Relaxed crystal structures

Ag2CuAsSe4 (I-4), relaxed in HSE06+D3:
{"group": "I-4", "cell": {"a": 5.906, "c": 10.701}, "sites": [["Ag", "2a", 0, 0, 0], ["Ag", "2c", 0, 0.5, 0.25], ["Cu", "2b", 0, 0, 0.5], ["As", "2d", 0, 0.5, 0.75], ["Se", "8g", 0.2129, 0.2571, 0.6235]]}

LiAgAl2S4 (I-4), relaxed in HSE06+D3:
{"group": "I-4", "cell": {"a": 5.568, "c": 10.145}, "sites": [["Ag", "2a", 0, 0, 0], ["Al", "2b", 0, 0, 0.5], ["Li", "2c", 0, 0.5, 0.25], ["Al", "2d", 0, 0.5, 0.75], ["S", "8g", 0.2173, 0.2397, 0.6308]]}

Ag2MgSiS4 (I-4), relaxed in HSE06+D3:
{"group": "I-4", "cell": {"a": 5.643, "c": 10.49}, "sites": [["Ag", "2a", 0, 0, 0], ["Si", "2b", 0, 0, 0.5], ["Ag", "2c", 0, 0.5, 0.25], ["Mg", "2d", 0, 0.5, 0.75], ["S", "8g", 0.2095, 0.2252, 0.6156]]}

LiSrAgSiS4 (I-4), relaxed in HSE06+D3:
{"group": "I-4", "cell": {"a": 6.514, "c": 7.536}, "sites": [["Sr", "2a", 0, 0, 0], ["Si", "2b", 0, 0, 0.5], ["Ag", "2c", 0, 0.5, 0.25], ["Li", "2d", 0, 0.5, 0.75], ["S", "8g", 0.1788, 0.2007, 0.6566]]}

LiAgPbSiS4 (I-4), relaxed in HSE06+D3:
{"group": "I-4", "cell": {"a": 6.519, "c": 7.475}, "sites": [["Pb", "2a", 0, 0, 0], ["Si", "2b", 0, 0, 0.5], ["Ag", "2c", 0, 0.5, 0.25], ["Li", "2d", 0, 0.5, 0.75], ["S", "8g", 0.1783, 0.2001, 0.6589]]}

LiAgAl2Se4 (I-4), relaxed in HSE06+D3:
{"group": "I-4", "cell": {"a": 5.843, "c": 10.662}, "sites": [["Ag", "2a", 0, 0, 0], ["Al", "2b", 0, 0, 0.5], ["Li", "2c", 0, 0.5, 0.25], ["Al", "2d", 0, 0.5, 0.75], ["Se", "8g", 0.2234, 0.2402, 0.6306]]}

LiAgAl2Te4 (I-4), relaxed in HSE06+D3:
{"group": "I-4", "cell": {"a": 6.25, "c": 11.691}, "sites": [["Ag", "2a", 0, 0, 0], ["Al", "2b", 0, 0, 0.5], ["Li", "2c", 0, 0.5, 0.25], ["Al", "2d", 0, 0.5, 0.75], ["Te", "8g", 0.2337, 0.2435, 0.6286]]}

LiAgGa2Se4 (I-4), relaxed in HSE06+D3:
{"group": "I-4", "cell": {"a": 5.854, "c": 10.741}, "sites": [["Ag", "2a", 0, 0, 0], ["Ga", "2b", 0, 0, 0.5], ["Li", "2c", 0, 0.5, 0.25], ["Ga", "2d", 0, 0.5, 0.75], ["Se", "8g", 0.2279, 0.2404, 0.6304]]}

LiAgGa2Se4 (I-4), relaxed in r2SCAN:
{"group": "I-4", "cell": {"a": 5.951, "c": 10.893}, "sites": [["Ag", "2a", 0, 0, 0], ["Ga", "2b", 0, 0, 0.5], ["Li", "2c", 0, 0.5, 0.25], ["Ga", "2d", 0, 0.5, 0.75], ["Se", "8g", 0.2238, 0.2433, 0.6289]]}

LiAgInAlSe4 (I-4), relaxed in HSE06+D3:
{"group": "I-4", "cell": {"a": 5.893, "c": 11.138}, "sites": [["Ag", "2a", 0, 0, 0], ["Al", "2b", 0, 0, 0.5], ["Li", "2c", 0, 0.5, 0.25], ["In", "2d", 0, 0.5, 0.75], ["Se", "8g", 0.239, 0.2241, 0.6236]]}

LiBaAgSiTe4 (I-4), relaxed in r2SCAN:
{"group": "I-4", "cell": {"a": 7.574, "c": 8.961}, "sites": [["Ba", "2a", 0, 0, 0], ["Si", "2b", 0, 0, 0.5], ["Ag", "2c", 0, 0.5, 0.25], ["Li", "2d", 0, 0.5, 0.75], ["Te", "8g", 0.192, 0.1939, 0.66]]}

NaBaAgSiTe4 (I-4), relaxed in r2SCAN:
{"group": "I-4", "cell": {"a": 7.832, "c": 8.783}, "sites": [["Ba", "2a", 0, 0, 0], ["Si", "2b", 0, 0, 0.5], ["Ag", "2c", 0, 0.5, 0.25], ["Na", "2d", 0, 0.5, 0.75], ["Te", "8g", 0.2016, 0.1766, 0.6591]]}

LiBaAgSiTe4 (I-4), relaxed in HSE06+D3:
{"group": "I-4", "cell": {"a": 7.437, "c": 8.525}, "sites": [["Ba", "2a", 0, 0, 0], ["Si", "2b", 0, 0, 0.5], ["Ag", "2c", 0, 0.5, 0.25], ["Li", "2d", 0, 0.5, 0.75], ["Te", "8g", 0.1914, 0.201, 0.6621]]}
